Relaxed surfaces of Cu3Sn (Cmcm)

Miller indices refer to the conventional cell with roughly a = 5.5 Å, b = 38.2 Å, c = 4.3 Å. A slab's termination, or an adsorbate's site, needn't be the most stable one. Unless it was free, the lattice is the bulk crystal's, which may come from another functional.

A (010) slab with Sn8 beyond the crystal's formula (60 Cu and 28 Sn atoms), relaxed in r2SCAN:
88
Lattice="6.9415 0 0 1.6646 6.739 0 0 0 40.2583" pbc="T T F"
Sn 3.023 5.004 6.042
Sn 4.899 2.609 6.676
Sn 2.619 0.699 7.386
Sn 7.3 4.364 7.386
Sn 6.333 0.778 8.733
Sn 3.602 4.264 8.884
Cu 1.469 2.496 9.122
Cu 5.83 5.911 9.122
Cu 3.89 1.685 9.712
Cu 6.038 3.367 9.712
Cu 1.817 0.041 9.867
Cu 8.13 4.985 9.867
Cu 5.244 0.047 11.257
Cu 7.303 1.66 11.257
Cu 2.595 3.36 11.274
Cu 4.722 5.026 11.274
Cu 4.966 2.523 11.905
Cu 2.325 5.896 11.96
Sn 2.823 0.848 12.199
Sn 7.106 4.202 12.199
Sn 6.281 0.844 13.68
Sn 3.645 4.21 13.668
Cu 1.49 2.523 13.949
Cu 5.799 5.897 13.949
Cu 1.738 0.004 14.59
Cu 3.876 1.675 14.587
Cu 6.051 3.377 14.587
Cu 8.186 5.052 14.59
Cu 5.236 0.024 16.092
Cu 7.327 1.662 16.092
Cu 2.596 3.393 16.081
Cu 4.69 5.032 16.081
Cu 4.961 2.529 16.787
Cu 2.326 5.895 16.799
Sn 2.81 0.843 16.948
Sn 7.114 4.213 16.948
Sn 6.279 0.847 18.493
Sn 3.647 4.207 18.491
Cu 1.494 2.529 18.69
Cu 5.793 5.895 18.69
Cu 1.786 0.039 19.377
Cu 3.828 1.64 19.384
Cu 6.096 3.416 19.384
Cu 8.14 5.015 19.377
Cu 0.475 1.73 20.874
Cu 2.517 3.33 20.881
Cu 4.769 5.094 20.881
Cu 6.813 6.693 20.874
Cu 2.809 0.84 21.568
Cu 7.116 4.213 21.568
Sn 4.966 2.523 21.765
Sn 2.32 5.902 21.767
Sn 1.493 2.527 23.311
Sn 5.795 5.895 23.311
Cu 6.283 0.841 23.471
Cu 3.642 4.214 23.459
Cu 3.918 1.708 24.167
Cu 6.009 3.345 24.167
Cu 1.278 5.077 24.177
Cu 3.371 6.716 24.177
Cu 0.427 1.695 25.671
Cu 2.565 3.366 25.668
Cu 4.723 5.056 25.668
Cu 6.858 6.731 25.671
Cu 2.813 0.846 26.309
Cu 7.11 4.211 26.309
Sn 4.964 2.526 26.579
Sn 2.322 5.899 26.59
Sn 1.48 2.521 28.06
Sn 5.803 5.906 28.06
Cu 3.643 4.213 28.298
Cu 6.279 0.846 28.354
Cu 1.708 0.009 28.984
Cu 3.941 1.71 29.002
Cu 6.001 3.323 29.002
Cu 8.187 5.083 28.984
Cu 2.486 3.328 30.391
Cu 4.779 5.124 30.391
Cu 5.207 0.003 30.546
Cu 7.355 1.685 30.546
Cu 2.834 0.873 31.137
Cu 7.079 4.197 31.137
Sn 2.365 5.844 31.374
Sn 4.912 2.592 31.525
Sn 1.684 2.671 32.872
Sn 5.609 5.744 32.872
Sn 6.346 0.761 33.582
Sn 2.945 5.104 34.216

A (010) slab with Sn6 beyond the crystal's formula (60 Cu and 26 Sn atoms), relaxed in r2SCAN:
86
Lattice="4.2796 0 0 0 10.9306 0 0 0 46.3097" pbc="T T F"
Sn 3.21 1.476 9.44
Sn 1.07 3.359 10.351
Sn 1.07 8.009 10.507
Sn 3.21 5.529 11.738
Sn 3.21 10.807 11.817
Cu 3.21 2.752 12.06
Cu 3.21 8.15 12.228
Cu 1.07 1.467 12.663
Cu 1.07 9.516 12.798
Cu 1.07 4.103 12.892
Cu 1.07 6.809 12.936
Cu 3.21 1.339 14.197
Cu 3.21 4.143 14.241
Cu 3.21 9.602 14.323
Cu 3.21 6.758 14.369
Cu 1.07 0.035 14.86
Cu 1.07 5.446 15.048
Sn 1.07 2.711 15.216
Sn 1.07 8.224 15.229
Sn 3.21 0.019 16.666
Sn 3.21 5.444 16.743
Cu 3.21 2.729 16.987
Cu 3.21 8.203 16.973
Cu 1.07 1.372 17.609
Cu 1.07 4.073 17.617
Cu 1.07 6.847 17.609
Cu 1.07 9.562 17.624
Cu 3.21 1.317 19.107
Cu 3.21 4.131 19.137
Cu 3.21 6.806 19.124
Cu 3.21 9.61 19.106
Cu 1.07 0 19.816
Cu 1.07 5.468 19.814
Sn 1.07 2.727 19.979
Sn 1.07 8.207 19.977
Sn 3.21 0.001 21.516
Sn 3.21 5.464 21.526
Cu 3.21 2.736 21.71
Cu 3.21 8.196 21.714
Cu 1.07 1.438 22.405
Cu 1.07 4.03 22.412
Cu 1.07 6.901 22.403
Cu 1.07 9.497 22.409
Cu 3.21 1.436 23.898
Cu 3.21 4.027 23.905
Cu 3.21 6.899 23.901
Cu 3.21 9.495 23.907
Cu 1.07 2.729 24.6
Cu 1.07 8.2 24.596
Sn 1.07 0.001 24.784
Sn 1.07 5.464 24.793
Sn 3.21 2.738 26.331
Sn 3.21 8.189 26.333
Cu 3.21 5.465 26.494
Cu 3.21 10.928 26.496
Cu 1.07 1.334 27.173
Cu 1.07 4.148 27.202
Cu 1.07 6.786 27.204
Cu 1.07 9.59 27.185
Cu 3.21 1.392 28.693
Cu 3.21 4.094 28.701
Cu 3.21 6.834 28.686
Cu 3.21 9.549 28.701
Cu 1.07 2.736 29.323
Cu 1.07 8.193 29.337
Sn 1.07 0.021 29.566
Sn 1.07 5.446 29.644
Sn 3.21 2.754 31.094
Sn 3.21 8.171 31.081
Cu 3.21 0.02 31.262
Cu 3.21 5.43 31.449
Cu 1.07 9.638 31.941
Cu 1.07 6.794 31.986
Cu 1.07 1.323 32.069
Cu 1.07 4.126 32.113
Cu 3.21 1.363 33.418
Cu 3.21 9.587 33.374
Cu 3.21 6.88 33.511
Cu 3.21 3.998 33.647
Cu 1.07 8.246 34.082
Cu 1.07 2.714 34.25
Sn 1.07 5.589 34.493
Sn 1.07 10.867 34.571
Sn 3.21 8.387 35.802
Sn 3.21 2.106 35.959
Sn 1.07 3.989 36.87

A (010) slab with Sn2 beyond the crystal's formula (30 Cu and 12 Sn atoms), relaxed in r2SCAN:
42
Lattice="4.2796 0 0 0 5.4653 0 0 0 39.7652" pbc="T T F"
Sn 1.07 0 7.168
Sn 3.21 2.733 8.437
Cu 3.21 0 8.882
Cu 1.07 1.365 9.521
Cu 1.07 4.101 9.521
Cu 3.21 1.433 10.997
Cu 3.21 4.032 10.997
Cu 1.07 2.733 11.667
Sn 1.07 0 11.918
Sn 3.21 2.733 13.426
Cu 3.21 0 13.68
Cu 1.07 1.347 14.318
Cu 1.07 4.118 14.318
Cu 3.21 1.403 15.828
Cu 3.21 4.062 15.828
Cu 1.07 2.733 16.515
Sn 1.07 0 16.699
Sn 3.21 2.733 18.237
Cu 3.21 0 18.432
Cu 1.07 1.295 19.138
Cu 1.07 4.17 19.138
Cu 3.21 1.295 20.627
Cu 3.21 4.17 20.627
Cu 1.07 0 21.334
Sn 1.07 2.733 21.528
Sn 3.21 0 23.066
Cu 3.21 2.733 23.25
Cu 1.07 1.403 23.938
Cu 1.07 4.062 23.938
Cu 3.21 1.347 25.448
Cu 3.21 4.118 25.448
Cu 1.07 0 26.085
Sn 1.07 2.733 26.339
Sn 3.21 0 27.847
Cu 3.21 2.733 28.098
Cu 1.07 1.433 28.768
Cu 1.07 4.032 28.768
Cu 3.21 1.365 30.244
Cu 3.21 4.101 30.244
Cu 1.07 0 30.884
Sn 1.07 2.733 31.328
Sn 3.21 0 32.597

A (010) slab with Cu2Sn6 beyond the crystal's formula (86 Cu and 34 Sn atoms), relaxed in r2SCAN:
120
Lattice="6.9415 0 0 1.6646 6.739 0 0 0 55.974" pbc="T T F"
Sn 4.686 5.061 9.335
Sn 2.922 1.102 10.41
Sn 7.396 4.379 10.418
Cu 2.521 5.996 10.627
Sn 6.238 0.972 11.739
Sn 3.744 4.146 12.002
Cu 5.82 5.938 12.141
Cu 1.512 2.558 12.215
Cu 6.184 3.473 12.823
Cu 1.794 0.057 12.859
Cu 3.895 1.657 12.884
Cu 1.304 5.123 12.891
Cu 5.268 0.04 14.311
Cu 7.297 1.639 14.291
Cu 2.633 3.427 14.361
Cu 4.767 5.094 14.368
Cu 5.005 2.567 14.999
Cu 2.371 5.932 15.046
Sn 2.831 0.894 15.24
Sn 7.167 4.219 15.238
Sn 6.299 0.877 16.759
Sn 3.673 4.22 16.765
Cu 5.819 5.916 16.949
Cu 1.518 2.551 17.007
Cu 1.801 0.054 17.643
Cu 3.841 1.651 17.673
Cu 6.125 3.44 17.665
Cu 8.161 5.035 17.659
Cu 6.83 6.71 19.148
Cu 0.483 1.738 19.162
Cu 2.542 3.352 19.181
Cu 4.793 5.115 19.151
Cu 2.821 0.854 19.852
Cu 7.134 4.228 19.858
Sn 4.981 2.539 20.035
Sn 2.337 5.914 20.035
Sn 1.5 2.534 21.588
Sn 5.806 5.91 21.585
Cu 6.291 0.852 21.734
Cu 3.651 4.219 21.72
Cu 1.28 5.081 22.449
Cu 3.922 1.715 22.451
Cu 6.025 3.362 22.451
Cu 3.385 6.728 22.451
Cu 5.207 0.002 23.941
Cu 0.43 1.698 23.937
Cu 2.572 3.375 23.939
Cu 4.73 5.063 23.927
Cu 2.82 0.849 24.606
Cu 7.122 4.221 24.612
Sn 4.97 2.534 24.849
Sn 2.332 5.905 24.848
Sn 1.493 2.526 26.339
Sn 5.795 5.899 26.342
Cu 6.281 0.842 26.561
Cu 3.643 4.212 26.56
Cu 3.904 1.698 27.245
Cu 6.024 3.359 27.248
Cu 1.263 5.065 27.242
Cu 3.386 6.728 27.25
Cu 0.431 1.695 28.726
Cu 2.551 3.356 28.729
Cu 4.733 5.065 28.724
Cu 6.856 6.728 28.732
Cu 2.812 0.842 29.414
Cu 7.115 4.212 29.413
Sn 4.961 2.528 29.635
Sn 2.324 5.894 29.632
Sn 1.484 2.52 31.125
Sn 5.787 5.888 31.126
Cu 6.274 0.833 31.362
Cu 3.634 4.205 31.368
Cu 3.883 1.68 32.035
Cu 6.024 3.356 32.037
Cu 1.248 5.052 32.033
Cu 3.39 6.73 32.047
Cu 0.429 1.692 33.523
Cu 2.532 3.339 33.523
Cu 4.734 5.065 33.523
Cu 6.839 6.712 33.525
Cu 7.105 4.202 34.24
Cu 2.804 0.835 34.254
Sn 4.954 2.52 34.386
Sn 2.313 5.883 34.389
Sn 1.474 2.516 35.939
Sn 5.783 5.879 35.939
Cu 6.262 0.826 36.116
Cu 3.633 4.2 36.122
Cu 3.912 1.702 36.793
Cu 5.971 3.316 36.812
Cu 1.289 5.084 36.826
Cu 3.327 6.678 36.823
Cu 5.235 0.019 38.315
Cu 7.271 1.614 38.309
Cu 2.613 3.403 38.301
Cu 4.654 5 38.331
Cu 4.937 2.503 38.967
Cu 2.3 5.877 39.025
Sn 2.782 0.834 39.209
Sn 7.097 4.177 39.215
Sn 6.229 0.836 40.736
Sn 3.624 4.16 40.734
Cu 5.748 5.861 40.928
Cu 1.45 2.487 40.975
Cu 3.821 1.627 41.613
Cu 3.352 6.699 41.606
Cu 6.099 3.415 41.683
Cu 8.128 5.014 41.663
Cu 2.56 3.398 43.09
Cu 4.66 4.998 43.115
Cu 6.816 6.67 43.083
Cu 7.212 1.581 43.151
Cu 4.943 2.497 43.759
Cu 2.299 5.855 43.833
Sn 2.71 0.908 43.972
Sn 7.158 4.082 44.235
Cu 5.598 5.797 45.347
Sn 6.001 0.675 45.556
Sn 3.532 3.952 45.564
Sn 3.433 6.732 46.639

A (010) slab with Sn2 beyond the crystal's formula (60 Cu and 22 Sn atoms), relaxed in r2SCAN:
82
Lattice="4.2796 0 0 0 10.9306 0 0 0 39.7652" pbc="T T F"
Sn 1.07 0 7.237
Sn 3.21 2.748 8.526
Sn 3.21 8.182 8.526
Cu 3.21 0 8.926
Cu 3.21 5.465 9.018
Cu 1.07 4.125 9.542
Cu 1.07 6.805 9.542
Cu 1.07 1.391 9.556
Cu 1.07 9.54 9.556
Cu 3.21 1.431 11.037
Cu 3.21 4.025 11.046
Cu 3.21 6.905 11.046
Cu 3.21 9.5 11.037
Cu 1.07 2.733 11.712
Cu 1.07 8.198 11.712
Sn 1.07 0 11.926
Sn 1.07 5.465 11.911
Sn 3.21 2.726 13.464
Sn 3.21 8.205 13.464
Cu 3.21 0 13.673
Cu 3.21 5.465 13.663
Cu 1.07 1.339 14.335
Cu 1.07 4.116 14.323
Cu 1.07 6.815 14.323
Cu 1.07 9.591 14.335
Cu 3.21 1.389 15.848
Cu 3.21 4.071 15.829
Cu 3.21 6.859 15.829
Cu 3.21 9.541 15.848
Cu 1.07 2.73 16.518
Cu 1.07 8.201 16.518
Sn 1.07 0 16.716
Sn 1.07 5.465 16.705
Sn 3.21 2.736 18.24
Sn 3.21 8.194 18.24
Cu 3.21 0 18.428
Cu 3.21 5.465 18.422
Cu 1.07 1.298 19.144
Cu 1.07 4.171 19.146
Cu 1.07 6.76 19.146
Cu 1.07 9.633 19.144
Cu 3.21 1.298 20.621
Cu 3.21 4.171 20.619
Cu 3.21 6.76 20.619
Cu 3.21 9.633 20.621
Cu 1.07 0 21.338
Cu 1.07 5.465 21.343
Sn 1.07 2.736 21.525
Sn 1.07 8.194 21.525
Sn 3.21 0 23.049
Sn 3.21 5.465 23.06
Cu 3.21 2.73 23.247
Cu 3.21 8.201 23.247
Cu 1.07 1.389 23.918
Cu 1.07 4.071 23.936
Cu 1.07 6.859 23.936
Cu 1.07 9.541 23.918
Cu 3.21 1.339 25.43
Cu 3.21 4.116 25.443
Cu 3.21 6.815 25.443
Cu 3.21 9.591 25.43
Cu 1.07 0 26.092
Cu 1.07 5.465 26.102
Sn 1.07 2.726 26.301
Sn 1.07 8.205 26.301
Sn 3.21 0 27.84
Sn 3.21 5.465 27.854
Cu 3.21 2.733 28.053
Cu 3.21 8.198 28.053
Cu 1.07 1.431 28.728
Cu 1.07 4.025 28.719
Cu 1.07 6.905 28.719
Cu 1.07 9.5 28.728
Cu 3.21 1.391 30.209
Cu 3.21 4.125 30.223
Cu 3.21 6.805 30.223
Cu 3.21 9.54 30.209
Cu 1.07 5.465 30.747
Cu 1.07 0 30.84
Sn 1.07 2.748 31.239
Sn 1.07 8.182 31.239
Sn 3.21 0 32.528

A (010) slab with Cu2Sn4 beyond the crystal's formula (62 Cu and 24 Sn atoms), relaxed in r2SCAN:
86
Lattice="5.4653 0 0 0 8.5592 0 0 0 40.2583" pbc="T T F"
Sn 2.733 7.486 7.338
Sn 2.733 3.207 7.432
Cu 0 7.486 7.533
Sn 0 1.222 8.649
Sn 0 5.19 8.645
Cu 2.733 1.085 9.169
Cu 2.733 5.329 9.168
Cu 1.393 7.486 9.739
Cu 4.072 7.486 9.739
Cu 1.395 3.207 9.819
Cu 4.07 3.207 9.819
Cu 1.288 1.063 11.239
Cu 4.178 1.063 11.239
Cu 1.287 5.351 11.237
Cu 4.179 5.351 11.237
Cu 0 7.487 11.875
Cu 0 3.208 11.962
Sn 2.733 7.486 12.142
Sn 2.733 3.209 12.184
Sn 0 1.052 13.668
Sn 0 5.364 13.668
Cu 2.733 1.064 13.936
Cu 2.733 5.352 13.938
Cu 1.374 3.208 14.565
Cu 4.091 3.208 14.565
Cu 1.389 7.488 14.567
Cu 4.076 7.488 14.567
Cu 1.328 1.069 16.075
Cu 4.137 1.069 16.075
Cu 1.328 5.349 16.076
Cu 4.137 5.349 16.076
Cu 0 3.209 16.766
Cu 0 7.489 16.766
Sn 2.733 3.209 16.937
Sn 2.733 7.489 16.944
Sn 0 1.069 18.486
Sn 0 5.349 18.487
Cu 2.733 1.07 18.677
Cu 2.733 5.349 18.677
Cu 1.44 3.21 19.382
Cu 4.025 3.21 19.382
Cu 1.439 7.489 19.384
Cu 4.026 7.489 19.384
Cu 1.439 1.071 20.874
Cu 4.026 1.071 20.874
Cu 1.44 5.349 20.876
Cu 4.025 5.349 20.876
Cu 2.733 3.21 21.581
Cu 2.733 7.49 21.581
Sn 0 3.21 21.771
Sn 0 7.49 21.772
Sn 2.733 1.07 23.315
Sn 2.733 5.35 23.322
Cu 0 1.071 23.493
Cu 0 5.35 23.492
Cu 1.328 3.21 24.182
Cu 4.137 3.21 24.182
Cu 1.328 7.491 24.183
Cu 4.137 7.491 24.183
Cu 1.389 1.071 25.691
Cu 4.076 1.071 25.691
Cu 1.374 5.351 25.693
Cu 4.091 5.351 25.693
Cu 2.733 3.207 26.32
Cu 2.733 7.495 26.323
Sn 0 3.196 26.59
Sn 0 7.507 26.591
Sn 2.733 1.073 28.116
Sn 2.733 5.351 28.074
Cu 0 5.351 28.297
Cu 0 1.072 28.383
Cu 1.287 3.208 29.021
Cu 4.179 3.208 29.021
Cu 1.288 7.496 29.019
Cu 4.178 7.496 29.019
Cu 1.395 5.352 30.439
Cu 4.07 5.352 30.439
Cu 1.393 1.073 30.52
Cu 4.072 1.073 30.52
Cu 2.733 3.23 31.09
Cu 2.733 7.474 31.089
Sn 0 3.37 31.614
Sn 0 7.337 31.609
Cu 0 1.073 32.725
Sn 2.733 5.352 32.826
Sn 2.733 1.073 32.92

A (010) slab with CuSn3 beyond the crystal's formula (82 Cu and 30 Sn atoms), relaxed in r2SCAN:
112
Lattice="4.2796 0 0 0 10.9306 0 0 0 46.3819" pbc="T T F"
Sn 3.21 5.721 6.929
Sn 3.21 10.725 6.926
Sn 3.21 2.758 7.052
Cu 3.21 8.223 7.702
Cu 1.07 1.303 8.024
Cu 1.07 4.213 8.025
Cu 1.07 6.823 8.113
Cu 1.07 9.624 8.111
Cu 3.21 1.334 9.484
Cu 3.21 4.182 9.483
Cu 3.21 6.717 9.627
Cu 3.21 9.729 9.623
Cu 1.07 0.057 10.293
Cu 1.07 5.458 10.295
Sn 1.07 2.757 10.392
Sn 1.07 8.223 10.394
Sn 3.21 0.047 12.001
Sn 3.21 5.457 12.002
Cu 3.21 8.218 12.128
Cu 3.21 2.752 12.182
Cu 1.07 6.918 12.84
Cu 1.07 9.517 12.842
Cu 1.07 1.467 12.87
Cu 1.07 4.035 12.872
Cu 3.21 6.923 14.334
Cu 3.21 9.509 14.337
Cu 3.21 1.451 14.373
Cu 3.21 4.047 14.374
Cu 1.07 8.215 15.029
Cu 1.07 2.749 15.075
Sn 1.07 0.012 15.252
Sn 1.07 5.487 15.251
Sn 3.21 2.744 16.793
Sn 3.21 8.209 16.767
Cu 3.21 0.012 16.952
Cu 3.21 5.473 16.952
Cu 1.07 1.349 17.667
Cu 1.07 4.138 17.667
Cu 1.07 6.818 17.658
Cu 1.07 9.599 17.656
Cu 3.21 6.855 19.135
Cu 3.21 9.558 19.138
Cu 3.21 1.384 19.153
Cu 3.21 4.098 19.156
Cu 1.07 2.742 19.833
Cu 1.07 8.207 19.819
Sn 1.07 0.004 20.052
Sn 1.07 5.478 20.053
Sn 3.21 8.201 21.545
Sn 3.21 2.733 21.554
Cu 3.21 0 21.767
Cu 3.21 5.466 21.77
Cu 1.07 1.345 22.448
Cu 1.07 4.119 22.442
Cu 1.07 6.818 22.446
Cu 1.07 9.583 22.448
Cu 3.21 1.38 23.936
Cu 3.21 4.079 23.94
Cu 3.21 6.853 23.934
Cu 3.21 9.545 23.934
Cu 1.07 2.732 24.612
Cu 1.07 8.198 24.615
Sn 1.07 5.465 24.827
Sn 1.07 10.928 24.837
Sn 3.21 2.72 26.329
Sn 3.21 8.194 26.33
Cu 3.21 5.456 26.549
Cu 3.21 10.922 26.563
Cu 1.07 1.343 27.246
Cu 1.07 4.1 27.226
Cu 1.07 6.814 27.229
Cu 1.07 9.57 27.244
Cu 3.21 1.38 28.724
Cu 3.21 4.06 28.715
Cu 3.21 6.849 28.714
Cu 3.21 9.529 28.726
Cu 1.07 2.725 29.43
Cu 1.07 8.186 29.43
Sn 1.07 5.454 29.589
Sn 1.07 10.92 29.615
Sn 3.21 2.711 31.131
Sn 3.21 8.186 31.13
Cu 3.21 5.448 31.307
Cu 3.21 10.914 31.353
Cu 1.07 1.275 32.048
Cu 1.07 4.151 32.007
Cu 1.07 6.747 32.009
Cu 1.07 9.619 32.045
Cu 3.21 1.28 33.542
Cu 3.21 4.163 33.51
Cu 3.21 6.731 33.512
Cu 3.21 9.612 33.54
Cu 1.07 5.446 34.2
Cu 1.07 10.911 34.254
Sn 1.07 2.741 34.379
Sn 1.07 8.151 34.38
Sn 3.21 5.441 35.99
Sn 3.21 10.906 35.988
Cu 3.21 2.74 36.087
Cu 3.21 8.141 36.089
Cu 1.07 1.481 36.754
Cu 1.07 9.4 36.759
Cu 1.07 4.016 36.899
Cu 1.07 6.864 36.898
Cu 3.21 1.375 38.269
Cu 3.21 9.505 38.271
Cu 3.21 3.985 38.357
Cu 3.21 6.895 38.358
Cu 1.07 10.906 38.68
Sn 1.07 5.44 39.33
Sn 1.07 2.477 39.453
Sn 1.07 8.403 39.456

A (010) slab (24 Cu and 8 Sn atoms), relaxed in RPBE with the first 24 atoms held:
32
Lattice="4.3821 0 0 0 5.6028 0 0 0 32.4686" pbc="T T F"
Sn 3.287 0 5.795
Cu 3.287 2.801 6.277
Cu 1.096 1.411 6.828
Cu 1.096 4.192 6.828
Cu 3.287 1.34 8.354
Cu 3.287 4.263 8.354
Cu 1.096 0 9.058
Sn 1.096 2.801 9.311
Sn 3.287 0 10.812
Cu 3.287 2.801 11.094
Cu 1.096 1.405 11.77
Cu 1.096 4.198 11.77
Cu 3.287 1.364 13.292
Cu 3.287 4.238 13.292
Cu 1.096 0 14.03
Sn 1.096 2.801 14.19
Sn 3.287 0 15.764
Cu 3.287 2.801 15.973
Cu 1.096 1.467 16.675
Cu 1.096 4.136 16.675
Cu 3.287 1.467 18.215
Cu 3.287 4.136 18.215
Cu 1.096 2.801 18.917
Sn 1.096 0 19.126
Sn 3.287 2.801 20.72
Cu 3.287 0 20.911
Cu 1.096 1.327 21.619
Cu 1.096 4.276 21.619
Cu 3.287 1.395 23.159
Cu 3.287 4.208 23.159
Cu 1.096 2.801 23.687
Sn 1.096 0 24.197

A (010) slab with O added as an adsorbate (48 Cu, 1 O and 16 Sn atoms), relaxed in RPBE with the first 50 atoms held:
65
Lattice="4.3821 5.6028 0 -4.3821 5.6028 0 0 0 32.4686" pbc="T T F"
Sn -3.287 5.603 5.785
Sn 1.096 5.603 5.785
Cu 1.096 2.801 6.295
Cu 1.096 8.404 6.295
Cu -1.096 4.216 6.836
Cu 3.287 4.216 6.836
Cu -1.096 6.989 6.836
Cu 3.287 6.989 6.836
Cu -3.287 4.276 8.361
Cu 1.096 4.276 8.361
Cu -3.287 6.93 8.361
Cu 1.096 6.93 8.361
Cu -1.096 5.603 9.108
Cu 3.287 5.603 9.108
Sn -1.096 2.801 9.268
Sn -1.096 8.404 9.268
Sn -3.287 5.603 10.842
Sn 1.096 5.603 10.842
Cu 1.096 2.801 11.052
Cu 1.096 8.404 11.052
Cu -1.096 1.467 11.753
Cu -1.096 4.136 11.753
Cu -1.096 7.07 11.753
Cu -1.096 9.738 11.753
Cu 1.096 1.467 13.293
Cu 1.096 4.136 13.293
Cu 1.096 7.07 13.293
Cu 1.096 9.738 13.293
Cu -1.096 2.801 13.995
Cu -1.096 8.404 13.995
Sn -1.096 5.603 14.205
Sn 3.287 5.603 14.205
Sn 1.096 2.801 15.779
Sn 1.096 8.404 15.779
Cu -3.287 5.603 15.939
Cu 1.096 5.603 15.939
Cu -1.096 4.238 16.676
Cu 3.287 4.238 16.676
Cu -1.096 6.967 16.676
Cu 3.287 6.967 16.676
Cu 1.096 1.405 18.199
Cu 1.096 4.198 18.199
Cu 1.096 7.008 18.199
Cu 1.096 9.8 18.199
Cu -1.096 2.801 18.875
Cu -1.096 8.404 18.875
Sn -1.096 5.603 19.157
Sn 3.287 5.603 19.157
Sn 1.096 2.801 20.657
Sn 1.096 8.404 20.657
Cu -3.287 5.594 20.942
Cu 1.096 5.611 20.942
Cu -1.117 4.257 21.64
Cu 3.308 4.257 21.64
Cu -1.074 6.948 21.64
Cu 3.265 6.948 21.64
Cu 1.096 4.425 23.131
Cu -3.287 6.781 23.131
Cu 1.096 7.099 23.228
Cu 1.096 9.71 23.228
Cu -0.946 2.801 23.781
Cu -1.245 8.404 23.781
O 1.096 2.801 24.261
Sn -1.096 5.603 24.255
Sn 3.287 5.603 24.255

A (010) slab with O added as an adsorbate (48 Cu, 1 O and 16 Sn atoms), relaxed in RPBE with the first 48 atoms held:
65
Lattice="4.3821 5.6028 0 -4.3821 5.6028 0 0 0 32.4686" pbc="T T F"
Sn -1.096 5.603 5.795
Sn 3.287 5.603 5.795
Cu -1.096 2.801 6.277
Cu -1.096 8.404 6.277
Cu 1.096 1.411 6.828
Cu 1.096 4.192 6.828
Cu 1.096 7.014 6.828
Cu 1.096 9.794 6.828
Cu -1.096 4.263 8.354
Cu 3.287 4.263 8.354
Cu -1.096 6.943 8.354
Cu 3.287 6.943 8.354
Cu -3.287 5.603 9.058
Cu 1.096 5.603 9.058
Sn 1.096 2.801 9.311
Sn 1.096 8.404 9.311
Sn -1.096 5.603 10.812
Sn 3.287 5.603 10.812
Cu -1.096 2.801 11.094
Cu -1.096 8.404 11.094
Cu 1.096 1.405 11.77
Cu 1.096 4.198 11.77
Cu 1.096 7.008 11.77
Cu 1.096 9.8 11.77
Cu -1.096 4.238 13.292
Cu 3.287 4.238 13.292
Cu -1.096 6.967 13.292
Cu 3.287 6.967 13.292
Cu -3.287 5.603 14.03
Cu 1.096 5.603 14.03
Sn 1.096 2.801 14.19
Sn 1.096 8.404 14.19
Sn -1.096 5.603 15.764
Sn 3.287 5.603 15.764
Cu -1.096 2.801 15.973
Cu -1.096 8.404 15.973
Cu 1.096 1.467 16.675
Cu 1.096 4.136 16.675
Cu 1.096 7.07 16.675
Cu 1.096 9.738 16.675
Cu -1.096 1.467 18.215
Cu -1.096 4.136 18.215
Cu -1.096 7.07 18.215
Cu -1.096 9.738 18.215
Cu 1.096 2.801 18.917
Cu 1.096 8.404 18.917
Sn -3.287 5.603 19.126
Sn 1.096 5.603 19.126
Sn -1.096 2.801 20.705
Sn -1.096 8.404 20.697
Cu -1.096 5.611 20.911
Cu 3.287 5.595 20.911
Cu -3.308 4.265 21.624
Cu 1.117 4.265 21.624
Cu -3.265 6.941 21.624
Cu 1.074 6.941 21.624
Cu -1.096 4.433 23.121
Cu 3.287 6.772 23.121
Cu -1.096 7.096 23.224
Cu -1.096 9.712 23.224
Cu 0.942 2.801 23.767
Cu 1.249 8.404 23.767
Sn -3.287 5.603 24.235
Sn 1.096 5.603 24.235
O -1.096 2.801 24.254

A (010) slab with O added as an adsorbate (48 Cu, 1 O and 16 Sn atoms), relaxed in RPBE with the first 50 atoms held:
65
Lattice="4.3821 5.6028 0 -4.3821 5.6028 0 0 0 32.4686" pbc="T T F"
Sn -3.287 5.603 5.785
Sn 1.096 5.603 5.785
Cu 1.096 2.801 6.295
Cu 1.096 8.404 6.295
Cu -1.096 4.216 6.836
Cu 3.287 4.216 6.836
Cu -1.096 6.989 6.836
Cu 3.287 6.989 6.836
Cu -3.287 4.276 8.361
Cu 1.096 4.276 8.361
Cu -3.287 6.93 8.361
Cu 1.096 6.93 8.361
Cu -1.096 5.603 9.108
Cu 3.287 5.603 9.108
Sn -1.096 2.801 9.268
Sn -1.096 8.404 9.268
Sn -3.287 5.603 10.842
Sn 1.096 5.603 10.842
Cu 1.096 2.801 11.052
Cu 1.096 8.404 11.052
Cu -1.096 1.467 11.753
Cu -1.096 4.136 11.753
Cu -1.096 7.07 11.753
Cu -1.096 9.738 11.753
Cu 1.096 1.467 13.293
Cu 1.096 4.136 13.293
Cu 1.096 7.07 13.293
Cu 1.096 9.738 13.293
Cu -1.096 2.801 13.995
Cu -1.096 8.404 13.995
Sn -1.096 5.603 14.205
Sn 3.287 5.603 14.205
Sn 1.096 2.801 15.779
Sn 1.096 8.404 15.779
Cu -3.287 5.603 15.939
Cu 1.096 5.603 15.939
Cu -1.096 4.238 16.676
Cu 3.287 4.238 16.676
Cu -1.096 6.967 16.676
Cu 3.287 6.967 16.676
Cu 1.096 1.405 18.199
Cu 1.096 4.198 18.199
Cu 1.096 7.008 18.199
Cu 1.096 9.8 18.199
Cu -1.096 2.801 18.875
Cu -1.096 8.404 18.875
Sn -1.096 5.603 19.157
Sn 3.287 5.603 19.157
Sn 1.096 2.801 20.657
Sn 1.096 8.404 20.657
Cu 1.103 5.622 20.882
Cu -3.286 5.627 20.973
Cu -1.121 4.263 21.595
Cu 3.298 4.253 21.626
Cu 3.298 6.942 21.644
Cu -1.103 6.951 21.64
Cu 1.1 4.263 23.051
Cu 1.015 6.964 23.14
Cu 1.044 9.749 23.133
Cu 0.985 1.476 23.197
Cu -1.26 2.757 23.701
Cu -1.108 8.509 23.789
Sn 3.218 5.617 24.228
Sn -1.051 5.404 24.264
O -2.119 7.132 24.725
